Relaxed structures from a DFT study of interstitial H near the interface of amorphous Al2O3 on amorphous InGa3Zn2O8

They can include metastable forms and reference structures, such as a clean host or a free molecule. Learned potentials proposed many of the starting structures, and made any amorphous part.

A periodic cell (Al52Ga30HIn10O158Zn20, net moment 1 μB), relaxed in r2SCAN:
271
Lattice="11 0 0 0 11 0 0 0 25.3497" pbc="T T T"
O 7.874 9.367 0.211
Ga 8.337 3.959 0.301
O 0.306 9.904 0.281
In 2.516 3.887 0.455
Zn 7.575 0.317 0.654
Zn 3.63 0.666 0.711
O 5.581 7.138 0.661
Ga 9.597 9.094 0.934
Ga 5.528 5.206 0.981
Ga 3.444 7.326 1.007
O 8.972 5.511 1.117
O 5.814 3.192 1.192
O 3.675 5.449 1.176
O 1.53 7.737 1.206
In 0.02 6.199 1.295
O 8.998 2.844 1.605
O 3.019 2.276 1.68
Zn 10.939 2.857 1.737
O 3.314 10.065 1.704
O 0.377 0.983 1.786
Zn 1.455 9.703 1.921
O 6.282 0.346 2.13
O 9.003 10.567 2.102
O 0.827 4.449 2.309
O 9.875 7.803 2.331
Ga 6.047 2.081 2.61
O 6.02 5.5 2.797
Zn 8.315 6.402 2.769
O 3.955 7.797 2.775
O 7.248 8.007 3.002
Ga 10.284 0.363 3.19
Zn 8.742 3.627 3.331
Ga 5.641 7.276 3.353
Ga 3.873 9.835 3.434
In 7.302 10.018 3.436
Ga 2.84 1.999 3.465
O 0.394 9.826 3.61
O 0.957 6.704 3.82
O 7.295 2.425 3.92
O 4.664 2.523 3.857
Zn 4.792 4.561 3.917
Ga 10.725 8.065 3.969
O 2.881 0.317 4.102
Ga 1.291 4.798 4.074
O 10.008 1.901 4.252
O 8.734 5.242 4.286
Zn 2.796 7.128 4.313
O 5.446 9.75 4.373
O 1.771 2.942 4.574
O 3.123 5.217 4.669
O 8.718 10.683 4.875
O 2.987 8.894 5.029
Zn 1.64 10.329 5.139
Ga 8.316 1.513 5.212
O 5.221 7.21 5.172
Ga 5.488 2.426 5.571
O 5.913 4.236 5.612
O 10.056 7.985 5.643
O 0.532 4.707 5.809
Zn 10.697 2.923 5.875
Ga 4.663 8.845 5.971
O 6.661 1.112 6.092
In 7.823 4.999 6.201
Zn 4.823 5.839 6.405
O 8.748 2.872 6.484
In 2.444 3.86 6.543
Zn 10.771 6.321 6.617
O 4.037 2.409 6.727
In 9.134 9.565 6.676
O 0.602 10.285 6.707
O 4.559 10.44 6.99
O 7.097 9.138 7.182
O 0.947 2.47 7.433
Ga 6.343 10.799 7.402
O 9.207 5.731 7.489
O 1.354 7.045 7.502
O 6.342 5.98 7.638
Zn 1.523 0.618 7.734
O 3.666 5.076 7.744
O 4.249 8.033 7.764
Ga 0.88 8.745 7.798
O 8.821 0.249 8.047
Ga 4.437 1.9 8.444
In 8.032 2.23 8.468
O 10.128 8.883 8.485
O 6.125 1.165 8.696
Zn 2.938 6.71 8.681
Ga 3.88 9.767 8.663
In 6.211 7.8 8.762
O 3.138 0.714 8.888
Ga 5.47 4.809 8.943
O 2.067 9.454 8.966
Ga 0.372 2.733 9.214
O 7.143 3.995 9.152
Zn 8.796 5.141 9.261
O 9.651 3.221 9.516
O 5.51 9.687 9.621
O 0.249 0.86 9.695
O 4.514 3.272 9.662
Ga 9.587 10.91 9.746
O 1.647 3.944 9.794
O 4.89 6.291 9.935
Ga 9.534 7.89 9.913
O 7.82 7.256 9.966
O 10.168 6.238 10.324
Zn 1.899 0.02 10.352
Zn 6.298 0.236 10.564
O 8.209 0.983 10.552
O 2.292 6.916 10.694
Ga 3.098 3.326 10.816
O 9.787 9.462 10.984
In 0.837 5.414 11.143
O 3.008 9.843 11.363
O 2.446 1.755 11.54
In 9.117 2.597 11.619
Zn 7.755 6.296 11.722
Ga 4.32 6.407 11.7
Ga 2.208 8.341 11.93
O 5.312 1.054 12.049
O 10.993 3.525 11.952
O 3.497 4.674 12.036
O 8.226 4.478 12.16
O 6 6.916 12.382
Zn 3.657 0.224 12.538
O 10.274 1.121 12.827
Ga 1.059 1.577 12.8
Ga 9.82 9.077 12.813
O 3.468 7.492 13.027
O 8.459 7.82 12.969
O 0.622 8.329 12.989
O 0.66 5.633 13.27
Ga 6.168 1.897 13.393
O 1.937 0.09 13.527
Ga 6.687 8.245 13.494
O 8.014 2.139 13.632
O 5.978 3.705 13.681
Al 0.049 4.056 13.653
Al 7.824 4.092 13.834
Zn 4.101 4.173 13.757
O 6.54 10.038 13.761
O 1.27 2.864 14.083
Al 0.728 7.048 14.251
O 9.708 10.032 14.384
Ga 9.439 0.962 14.558
O 9.56 4.055 14.599
O 7.497 5.596 14.815
Al 3.732 7.511 14.838
O 4.202 5.717 15.039
O 5.514 1.382 15.113
O 5.782 7.622 15.095
O 3.346 9.311 15.113
Al 1.986 10.485 15.153
O 2.083 6.799 15.299
O 10.343 7.287 15.282
Al 6.469 10.859 15.286
O 3.297 3.437 15.509
Al 5.876 5.803 15.628
Al 8.796 6.5 15.704
Al 1.467 2.52 15.846
Al 9.96 9.002 15.849
O 8.077 0.363 15.884
O 10.543 1.906 15.902
Al 2.564 5.136 15.897
O 2.298 0.961 16.059
O 8.305 8.225 16.093
O 0.655 9.675 16.072
Al 4.806 2.711 16.166
O 0.872 4.285 16.16
Al 9.889 3.589 16.388
O 5.838 4.141 16.498
O 5.749 9.832 16.503
Al 6.615 8.245 16.707
Al 4.082 9.387 16.736
O 8.148 2.884 16.944
O 9.053 5.205 16.928
O 4.117 7.675 17.025
O 6.744 6.391 17.189
Al 7.386 4.456 17.326
Al 8.066 1.209 17.437
O 2.719 5.323 17.64
O 4.37 1.946 17.665
O 2.93 10.203 17.674
O 1.615 2.538 17.824
Al 1.163 9.622 17.812
Al 2.725 1.026 17.927
O 10.367 3.472 18.227
Al 1.25 4.361 18.224
Al 2.96 6.997 18.165
O 10.293 9.119 18.232
O 6.628 0.643 18.316
O 1.492 7.959 18.26
O 6.939 8.595 18.434
O 9.426 0.823 18.507
O 0.961 0.22 18.621
Al 10.997 1.819 18.569
O 0.199 5.756 18.58
Al 9.558 5.068 18.947
Al 7.338 6.91 18.906
Al 10.834 7.451 18.987
O 7.607 4.713 19.083
O 9.063 6.863 19.107
Al 5.186 1.494 19.187
Al 6.473 10.091 19.379
Al 9.53 10.264 19.401
H 6.995 3.025 19.518
O 3.477 0.927 19.684
O 4.83 9.374 19.686
O 3.568 6.823 19.799
O 6.166 2.944 20.031
O 1.943 4.265 20.039
O 6.059 6.476 20.048
O 0.53 1.908 20.288
O 8.023 10.083 20.27
Al 1.044 0.163 20.509
O 5.807 0.52 20.595
Al 6.216 4.798 20.571
O 2.15 9.737 20.593
O 9.884 4.729 20.677
O 0.257 7.487 20.72
Al 4.994 7.842 20.663
Al 3.818 10.444 20.698
Al 3.021 5.484 20.779
O 10.492 10.365 20.84
Al 1.396 3.059 21.228
O 4.476 4.551 21.299
Al 0.149 5.822 21.556
Al 1.804 8.158 21.56
O 6.356 8.502 21.648
Al 6.748 1.551 21.726
O 1.914 6.243 21.929
O 3.672 8.246 21.899
Al 7.668 9.548 21.94
O 8.371 2.348 21.992
O 7.282 4.915 22.035
Al 8.972 4.281 22.13
O 2.775 2.479 22.247
O 1.108 0.414 22.301
O 0.504 3.995 22.403
O 3.987 10.941 22.481
Al 10.704 10.21 22.647
Al 4.225 3.414 22.663
O 7.029 0.046 22.797
O 5.724 2.499 22.815
O 9.85 5.982 22.818
O 9.177 9.073 22.773
Al 2.575 0.859 23.061
O 0.897 8.839 23.054
O 5.046 6.327 23.323
Al 6.644 5.785 23.46
Al 4.279 7.859 23.487
Al 8.864 1.815 23.631
Al 9.325 7.471 23.581
Al 5.404 10.744 23.566
O 10.094 0.571 23.943
O 9.359 3.631 23.943
Al 0.141 3.999 24.092
O 7.646 7.118 24.053
O 5.425 9.095 24.177
O 4.119 3.503 24.422
O 2.948 7.962 24.628
O 2.192 0.579 24.718
Al 5.771 2.596 24.756
O 6.718 4.588 24.817
Al 1.138 8.387 24.799
O 5.169 0.873 24.888
O 7.59 1.936 24.855
O 0.987 5.209 25.005
O 10.355 7.705 25.001
O 0.605 2.627 25.108
Al 6.654 8.194 25.102
Al 0.499 0.763 25.285

A periodic cell (Al52Ga30HIn10O158Zn20, charge -1), relaxed in r2SCAN:
271
Lattice="11 0 0 0 11 0 0 0 25.3497" pbc="T T T"
O 7.858 9.371 0.179
Ga 8.307 3.961 0.289
O 0.275 9.902 0.272
In 2.481 3.887 0.475
O 5.529 7.162 0.578
Zn 7.578 0.322 0.685
Zn 3.586 0.647 0.722
Ga 9.57 9.088 0.931
Ga 5.501 5.223 0.961
Ga 3.419 7.344 1.018
O 8.947 5.519 1.089
O 5.802 3.194 1.186
O 3.65 5.464 1.153
O 1.503 7.736 1.198
In 0.001 6.19 1.301
O 8.973 2.848 1.589
O 3 2.265 1.681
O 3.29 10.03 1.695
O 0.351 0.96 1.787
Zn 10.913 2.835 1.754
Zn 1.421 9.717 1.925
O 6.264 0.349 2.14
O 8.983 10.564 2.088
O 0.827 4.429 2.295
O 9.855 7.802 2.325
Ga 6.037 2.088 2.612
Zn 8.285 6.408 2.747
O 6.001 5.526 2.769
O 3.944 7.788 2.783
O 7.221 8.023 2.953
Ga 10.253 0.35 3.212
Zn 8.745 3.634 3.328
Ga 5.632 7.291 3.379
Ga 3.855 9.821 3.431
Ga 2.837 1.999 3.474
In 7.289 10.024 3.453
O 0.378 9.816 3.614
O 0.943 6.695 3.788
O 7.29 2.444 3.911
O 4.656 2.532 3.857
Zn 4.795 4.574 3.916
Ga 10.707 8.052 3.967
O 2.869 0.307 4.087
Ga 1.286 4.789 4.068
O 10.002 1.935 4.227
O 8.726 5.264 4.264
Zn 2.774 7.123 4.325
O 5.43 9.726 4.366
O 1.763 2.941 4.578
O 3.115 5.22 4.657
O 8.751 10.705 4.844
O 2.979 8.886 5.037
Zn 1.63 10.324 5.14
Ga 8.315 1.534 5.205
O 5.229 7.207 5.191
Ga 5.49 2.437 5.573
O 5.92 4.249 5.599
O 10.06 7.989 5.649
O 0.529 4.721 5.803
Zn 10.703 2.927 5.876
Ga 4.658 8.844 5.982
O 6.658 1.099 6.057
In 7.841 5.019 6.193
Zn 4.846 5.829 6.425
O 8.744 2.893 6.476
In 2.446 3.882 6.553
Zn 10.785 6.334 6.63
O 4.039 2.421 6.728
In 9.158 9.59 6.678
O 0.614 10.29 6.723
O 4.572 10.444 6.991
O 7.117 9.147 7.177
O 0.954 2.487 7.432
Ga 6.36 10.809 7.399
O 9.216 5.751 7.497
O 1.36 7.054 7.531
Zn 1.544 0.642 7.722
O 6.366 5.977 7.654
O 3.678 5.088 7.76
O 4.267 8.041 7.775
Ga 0.893 8.758 7.827
O 8.831 0.272 8.046
Ga 4.449 1.917 8.445
In 8.051 2.256 8.472
O 10.139 8.918 8.515
O 6.141 1.184 8.684
Zn 2.965 6.725 8.683
Ga 3.901 9.78 8.672
In 6.237 7.812 8.765
O 3.154 0.721 8.889
Ga 5.506 4.819 8.979
O 2.093 9.446 8.994
Ga 0.399 2.745 9.222
O 7.175 4.011 9.212
Zn 8.821 5.162 9.269
O 9.679 3.245 9.511
O 5.534 9.705 9.625
O 0.271 0.872 9.705
O 4.542 3.277 9.679
Ga 9.605 10.92 9.748
O 1.686 3.953 9.797
Ga 9.544 7.911 9.935
O 4.93 6.305 9.961
O 7.832 7.267 9.995
O 10.2 6.264 10.329
Zn 1.917 0.025 10.351
Zn 6.328 0.261 10.558
O 8.231 1.007 10.558
O 2.366 6.935 10.731
Ga 3.127 3.337 10.833
O 9.782 9.475 11.017
In 0.879 5.444 11.121
O 3.038 9.864 11.378
O 2.486 1.759 11.56
In 9.136 2.637 11.602
Zn 7.734 6.304 11.737
Ga 4.308 6.432 11.714
O 0.013 3.568 11.926
Ga 2.232 8.373 11.961
O 5.368 1.056 12.084
O 3.53 4.68 12.061
O 8.221 4.494 12.182
O 5.99 6.919 12.435
Zn 3.704 0.236 12.544
O 10.315 1.139 12.807
Ga 1.103 1.56 12.812
Ga 9.823 9.075 12.835
O 8.456 7.82 13.024
O 0.639 8.354 13.008
O 3.476 7.523 13.078
O 0.754 5.659 13.268
Ga 6.211 1.893 13.441
Ga 6.682 8.241 13.544
O 1.986 0.086 13.555
Al 0.104 4.089 13.61
O 8.063 2.154 13.659
O 6.012 3.697 13.731
Zn 4.141 4.173 13.777
O 6.514 10.025 13.836
Al 7.861 4.104 13.866
O 1.296 2.876 14.074
Al 0.758 7.069 14.262
O 9.715 10.052 14.4
Ga 9.474 0.98 14.519
O 9.627 4.162 14.558
O 7.499 5.594 14.864
Al 3.749 7.532 14.886
O 4.206 5.723 15.064
O 5.534 1.377 15.164
O 5.786 7.641 15.169
O 3.41 9.332 15.186
Al 2.029 10.481 15.182
O 2.092 6.821 15.345
O 10.353 7.323 15.268
Al 6.468 10.848 15.352
O 3.304 3.435 15.543
Al 5.871 5.802 15.668
Al 8.815 6.531 15.699
Al 1.488 2.528 15.839
O 8.088 0.367 15.89
O 10.554 1.934 15.879
Al 2.576 5.144 15.909
Al 9.971 9.024 15.874
O 2.292 0.964 16.079
O 8.314 8.242 16.146
O 0.678 9.674 16.076
Al 4.809 2.695 16.219
O 0.875 4.297 16.155
Al 9.979 3.704 16.328
O 5.829 4.127 16.541
O 8.273 3.029 16.676
O 5.802 9.877 16.665
Al 6.639 8.23 16.8
Al 4.119 9.384 16.833
O 9.109 5.291 16.951
O 4.112 7.665 17.083
O 6.735 6.367 17.214
Al 8.268 1.405 17.268
Al 7.419 4.47 17.289
O 4.326 1.879 17.69
O 2.708 5.311 17.656
O 2.915 10.202 17.7
O 1.612 2.551 17.831
Al 1.158 9.616 17.82
Al 2.693 1.014 17.943
O 10.368 3.49 18.211
Al 2.927 6.984 18.191
O 10.274 9.128 18.209
O 6.821 1.472 18.301
Al 1.25 4.364 18.261
O 1.467 7.957 18.285
O 9.463 0.868 18.446
O 0.948 0.224 18.613
Al 0.015 1.848 18.563
O 0.207 5.76 18.624
O 6.891 8.47 18.55
Al 9.555 5.065 18.948
H 7.181 2.044 19.005
Al 7.305 6.756 18.968
Al 10.798 7.454 19.009
O 7.588 4.7 19.055
O 9.043 6.847 19.156
Al 5.1 1.593 19.269
Al 9.527 10.312 19.354
O 3.385 0.93 19.735
O 4.646 9.211 19.652
O 3.494 6.745 19.833
Al 6.376 9.675 19.776
O 1.913 4.226 20.063
O 6.005 6.365 20.122
O 8.044 10.149 20.232
O 0.494 1.905 20.288
O 5.999 2.841 20.275
O 5.791 0.36 20.406
Al 1.032 0.167 20.498
Al 6.179 4.631 20.575
O 2.085 9.705 20.591
O 9.861 4.703 20.677
O 0.209 7.488 20.741
Al 4.87 7.698 20.675
Al 3.753 10.392 20.654
Al 2.959 5.433 20.843
O 10.472 10.38 20.819
Al 1.361 3.027 21.256
O 4.4 4.55 21.388
O 6.374 8.668 21.358
Al 6.659 1.639 21.587
Al 0.097 5.808 21.563
Al 1.751 8.141 21.573
O 3.625 8.235 21.914
Al 7.73 9.629 21.929
O 8.334 2.346 21.964
O 7.257 4.862 22.037
O 1.851 6.233 21.957
Al 8.934 4.218 22.111
O 1.093 0.409 22.288
O 2.736 2.456 22.277
O 0.465 3.971 22.414
O 3.978 10.937 22.433
Al 10.697 10.224 22.633
O 7.004 0.096 22.709
Al 4.193 3.369 22.688
O 9.815 5.97 22.82
O 9.175 9.077 22.765
O 5.668 2.415 22.866
Al 2.561 0.829 23.057
O 0.872 8.845 23.06
O 5.088 6.424 23.195
Al 6.636 5.778 23.427
Al 4.247 7.886 23.504
Al 5.399 10.8 23.522
Al 8.789 1.783 23.6
Al 9.318 7.465 23.573
O 10.057 0.565 23.913
O 9.318 3.602 23.934
O 7.621 7.144 23.986
Al 0.098 3.975 24.101
O 5.461 9.118 24.059
O 4.094 3.504 24.443
O 2.93 7.993 24.637
O 2.161 0.55 24.709
Al 5.73 2.56 24.775
O 6.688 4.619 24.81
Al 1.109 8.394 24.806
O 5.123 0.841 24.902
O 7.547 1.912 24.854
O 0.949 5.193 25.002
O 10.334 7.702 24.995
O 0.576 2.608 25.112
Al 6.638 8.21 25.054
Al 0.467 0.756 25.282

A periodic cell (Al52Ga30HIn10O158Zn20, charge -1), relaxed in r2SCAN:
271
Lattice="11 0 0 0 11 0 0 0 25.3497" pbc="T T T"
O 7.875 9.375 0.196
Ga 8.334 3.979 0.302
O 0.306 9.911 0.272
In 2.506 3.892 0.47
O 5.566 7.136 0.633
Zn 7.595 0.333 0.666
Zn 3.629 0.667 0.721
Ga 9.595 9.101 0.932
Ga 5.518 5.209 0.985
Ga 3.441 7.336 1.006
O 8.973 5.529 1.103
O 5.808 3.199 1.188
O 3.666 5.458 1.171
O 1.529 7.748 1.2
In 0.027 6.205 1.31
O 8.994 2.855 1.592
O 3.02 2.276 1.681
O 3.315 10.052 1.69
O 0.372 0.977 1.791
Zn 10.931 2.85 1.755
Zn 1.449 9.72 1.924
O 6.277 0.353 2.121
O 9.003 10.579 2.086
O 0.844 4.439 2.294
O 9.871 7.814 2.326
Ga 6.044 2.088 2.611
O 6.016 5.509 2.793
Zn 8.311 6.415 2.763
O 3.956 7.796 2.774
O 7.235 8.022 2.956
Ga 10.271 0.36 3.21
Zn 8.755 3.63 3.335
Ga 5.643 7.283 3.363
Ga 3.87 9.828 3.426
In 7.301 10.028 3.436
Ga 2.842 2.001 3.469
O 0.394 9.825 3.611
O 0.951 6.7 3.783
O 7.299 2.438 3.906
O 4.663 2.526 3.858
Zn 4.794 4.567 3.926
Ga 10.722 8.064 3.968
O 2.877 0.311 4.085
Ga 1.294 4.794 4.069
O 10.005 1.933 4.235
O 8.733 5.259 4.273
Zn 2.786 7.129 4.31
O 5.445 9.742 4.363
O 1.772 2.946 4.573
O 3.119 5.227 4.663
O 8.746 10.701 4.846
O 2.992 8.89 5.026
Zn 1.645 10.327 5.142
Ga 8.311 1.527 5.207
O 5.24 7.21 5.178
Ga 5.477 2.427 5.58
O 5.909 4.237 5.612
O 10.057 7.984 5.642
O 0.526 4.719 5.798
Zn 10.688 2.934 5.88
Ga 4.673 8.846 5.972
O 6.655 1.102 6.065
In 7.827 5.013 6.194
Zn 4.831 5.84 6.414
O 8.735 2.888 6.481
In 2.437 3.874 6.553
Zn 10.772 6.327 6.624
O 4.021 2.406 6.729
In 9.138 9.574 6.67
O 0.612 10.285 6.716
O 4.566 10.443 6.988
O 7.095 9.136 7.166
O 0.936 2.484 7.431
Ga 6.356 10.805 7.399
O 9.209 5.738 7.497
O 1.353 7.045 7.516
O 6.352 5.974 7.646
Zn 1.53 0.641 7.713
O 3.672 5.081 7.752
O 4.256 8.033 7.757
Ga 0.884 8.75 7.814
O 8.799 0.256 8.042
Ga 4.428 1.901 8.446
In 8.025 2.248 8.471
O 10.127 8.899 8.496
O 6.121 1.172 8.69
Zn 2.946 6.718 8.682
Ga 3.884 9.768 8.659
In 6.219 7.804 8.759
O 3.131 0.707 8.888
Ga 5.473 4.81 8.957
O 2.082 9.424 8.993
Ga 0.368 2.734 9.217
O 7.143 4.004 9.205
Zn 8.794 5.15 9.266
O 9.649 3.231 9.523
O 5.508 9.687 9.626
O 0.242 0.861 9.7
O 4.512 3.269 9.671
Ga 9.577 10.909 9.74
O 1.646 3.945 9.8
O 4.891 6.3 9.938
Ga 9.536 7.894 9.919
O 7.82 7.26 9.979
Zn 1.885 0.005 10.343
O 10.171 6.244 10.339
Zn 6.296 0.24 10.562
O 8.202 0.984 10.559
O 2.315 6.918 10.72
Ga 3.096 3.327 10.821
O 9.783 9.464 10.997
In 0.843 5.417 11.143
O 2.998 9.857 11.386
O 2.442 1.759 11.554
In 9.104 2.605 11.612
Zn 7.74 6.295 11.723
Ga 4.297 6.421 11.695
Ga 2.202 8.353 11.946
O 10.989 3.523 11.958
O 3.491 4.679 12.043
O 5.31 1.059 12.058
O 8.225 4.485 12.185
O 5.984 6.917 12.392
Zn 3.641 0.249 12.539
O 10.259 1.134 12.844
Ga 1.044 1.588 12.8
Ga 9.809 9.076 12.816
O 3.46 7.5 13.049
O 8.449 7.814 12.994
O 0.617 8.335 13.009
O 0.658 5.633 13.281
Ga 6.162 1.9 13.403
O 1.921 0.104 13.543
Ga 6.674 8.246 13.496
O 8.005 2.146 13.662
O 5.971 3.707 13.709
Al 0.036 4.058 13.652
Zn 4.096 4.181 13.76
O 6.534 10.037 13.778
Al 7.819 4.09 13.852
O 1.254 2.869 14.098
Al 0.726 7.048 14.258
O 9.697 10.036 14.388
Ga 9.43 0.969 14.566
O 9.558 4.067 14.618
O 7.489 5.592 14.838
Al 3.723 7.515 14.85
O 5.508 1.384 15.13
O 4.194 5.72 15.055
O 5.776 7.624 15.109
O 3.333 9.315 15.132
Al 1.973 10.491 15.162
O 2.076 6.8 15.316
O 10.341 7.287 15.291
Al 6.462 10.863 15.298
O 3.289 3.439 15.52
Al 5.867 5.807 15.642
Al 8.795 6.5 15.708
Al 9.953 9.003 15.839
O 8.072 0.362 15.9
O 10.536 1.911 15.925
Al 1.459 2.523 15.856
Al 2.561 5.138 15.908
O 2.287 0.962 16.075
O 8.304 8.225 16.108
O 0.64 9.681 16.087
Al 4.799 2.716 16.175
O 0.869 4.289 16.185
Al 9.885 3.595 16.401
O 5.827 4.146 16.519
O 5.741 9.835 16.516
Al 6.611 8.248 16.716
Al 4.073 9.392 16.75
O 9.049 5.213 16.943
O 8.141 2.891 16.957
O 4.112 7.68 17.04
O 6.735 6.396 17.204
Al 7.381 4.465 17.335
Al 8.06 1.214 17.447
O 4.361 1.947 17.674
O 2.717 5.326 17.653
O 2.921 10.205 17.689
O 1.61 2.542 17.839
Al 1.151 9.625 17.827
Al 2.717 1.028 17.937
O 10.36 3.478 18.24
Al 1.242 4.367 18.229
Al 2.954 7.001 18.174
O 6.621 0.647 18.323
O 1.487 7.961 18.268
O 10.293 9.125 18.264
O 6.936 8.601 18.444
O 9.419 0.831 18.52
O 0.953 0.227 18.631
Al 10.99 1.826 18.576
O 0.193 5.763 18.588
Al 7.333 6.916 18.915
Al 9.553 5.074 18.956
Al 10.828 7.457 19
O 7.604 4.72 19.092
O 9.058 6.868 19.122
Al 5.178 1.497 19.195
Al 6.468 10.095 19.39
Al 9.526 10.274 19.415
H 6.984 3.025 19.515
O 3.469 0.927 19.694
O 4.823 9.379 19.69
O 3.562 6.83 19.808
O 6.154 2.951 20.026
O 1.936 4.273 20.047
O 6.051 6.479 20.052
O 0.522 1.916 20.297
O 8.018 10.092 20.278
Al 1.038 0.171 20.519
O 5.805 0.525 20.6
Al 6.209 4.8 20.573
O 2.136 9.739 20.593
O 9.883 4.731 20.684
O 0.253 7.489 20.73
Al 4.99 7.846 20.668
Al 3.806 10.439 20.706
Al 3.017 5.489 20.786
O 10.485 10.38 20.855
Al 1.392 3.065 21.235
O 4.469 4.55 21.296
Al 0.148 5.824 21.567
Al 1.798 8.164 21.567
O 6.355 8.51 21.64
Al 6.744 1.552 21.734
O 1.915 6.252 21.937
O 3.668 8.266 21.9
Al 7.666 9.553 21.947
O 8.365 2.35 21.992
O 7.277 4.92 22.035
Al 8.965 4.289 22.135
O 2.773 2.485 22.249
O 1.11 0.42 22.307
O 0.508 4.007 22.411
O 3.982 10.947 22.483
Al 4.22 3.421 22.667
Al 10.7 10.22 22.659
O 7.022 0.048 22.8
O 5.718 2.506 22.812
O 9.841 5.989 22.818
O 9.174 9.077 22.775
Al 2.575 0.868 23.069
O 0.895 8.848 23.055
O 5.041 6.336 23.287
Al 6.635 5.793 23.459
Al 4.276 7.864 23.488
Al 8.86 1.824 23.634
Al 9.32 7.476 23.587
Al 5.398 10.751 23.57
O 10.089 0.578 23.941
O 9.356 3.638 23.936
O 7.638 7.126 24.047
Al 0.138 4.003 24.1
O 5.423 9.1 24.173
O 4.113 3.515 24.422
O 2.943 7.963 24.621
O 2.189 0.588 24.723
O 7.581 1.939 24.848
Al 5.765 2.603 24.759
O 6.712 4.595 24.811
Al 1.135 8.392 24.801
O 5.153 0.885 24.882
O 0.982 5.218 25.004
O 10.355 7.711 24.998
O 0.596 2.629 25.109
Al 6.652 8.203 25.105
Al 0.497 0.769 25.293
